Relaxed crystal structures

Hg3Mo2O9 (P21/m), relaxed in HSE06:
{"group": "P2_1/m", "cell": {"a": 9.47, "b": 7.034, "c": 10.147, "beta": 118}, "sites": [["Hg", "2a", 0, 0, 0], ["Hg", "2e", 0.1278, 0.25, 0.7571], ["Hg", "2e", 0.3726, 0.25, 0.2381], ["Mo", "2e", 0.5314, 0.25, 0.6973], ["Mo", "2e", 0.8316, 0.25, 0.2984], ["O", "2e", 0.1004, 0.25, 0.9992], ["O", "2e", 0.3729, 0.25, 0.7358], ["O", "2e", 0.4574, 0.25, 0.5072], ["O", "2e", 0.6298, 0.25, 0.2427], ["O", "2e", 0.9331, 0.25, 0.4897], ["O", "4f", 0.1157, 0.5444, 0.774], ["O", "4f", 0.3448, 0.5449, 0.2225]]}

Hg3W2O9 (P21/m), relaxed in HSE06:
{"group": "P2_1/m", "cell": {"a": 9.396, "b": 7.114, "c": 9.986, "beta": 118.24}, "sites": [["Hg", "2a", 0, 0, 0], ["Hg", "2e", 0.1294, 0.25, 0.7578], ["Hg", "2e", 0.3733, 0.25, 0.2364], ["W", "2e", 0.5329, 0.25, 0.6991], ["W", "2e", 0.8309, 0.25, 0.296], ["O", "2e", 0.0998, 0.25, 0.9992], ["O", "2e", 0.3711, 0.25, 0.7391], ["O", "2e", 0.4568, 0.25, 0.5027], ["O", "2e", 0.624, 0.25, 0.2369], ["O", "2e", 0.9349, 0.25, 0.4938], ["O", "4f", 0.1156, 0.5462, 0.7773], ["O", "4f", 0.3417, 0.5468, 0.2189]]}

Zn3W2O9 (P21/m), relaxed in HSE06:
{"group": "P2_1/m", "cell": {"a": 7.864, "b": 7.166, "c": 8.499, "beta": 117.41}, "sites": [["Zn", "2a", 0, 0, 0], ["Zn", "2e", 0.1209, 0.25, 0.7765], ["Zn", "2e", 0.347, 0.25, 0.2141], ["W", "2e", 0.5494, 0.25, 0.7056], ["W", "2e", 0.8394, 0.25, 0.2885], ["O", "2e", 0.0997, 0.25, 0.9981], ["O", "2e", 0.3665, 0.25, 0.7701], ["O", "2e", 0.4432, 0.25, 0.4728], ["O", "2e", 0.5882, 0.25, 0.1993], ["O", "2e", 0.9412, 0.25, 0.5211], ["O", "4f", 0.0866, 0.5499, 0.7876], ["O", "4f", 0.3031, 0.55, 0.2067]]}
